Relaxed structures from a DFT study of a free-standing 0.56 nm thick (100) film of PtSi (Pnma); 8 atomic layers, both faces Si-terminated and cut 0.96 Å above the next Pt layer

They can include metastable forms, forms that only their symmetry keeps from distorting, and reference structures, such as a clean host or a free molecule. Many lattices were held, and may come from another functional.

A film (4 Pt and 4 Si atoms), relaxed in PBEsol:
8
Lattice="3.6133 0 0 0 5.953 0 0 0 19.8" pbc="T T F"
Si 2.71 0.479 7.658
Pt 0.903 1.789 8.41
Pt 2.71 4.196 8.56
Si 0.903 5.442 9.496
Si 2.71 2.465 10.304
Pt 0.903 1.219 11.24
Pt 2.71 4.766 11.39
Si 0.903 3.455 12.142

A film (4 Pt and 4 Si atoms), relaxed in r2SCAN:
8
Lattice="3.6133 0 0 0 5.953 0 0 0 19.8" pbc="T T F"
Si 2.71 0.471 7.616
Pt 0.903 1.763 8.378
Pt 2.71 4.209 8.567
Si 0.903 5.463 9.473
Si 2.71 2.487 10.327
Pt 0.903 1.232 11.233
Pt 2.71 4.74 11.422
Si 0.903 3.447 12.184
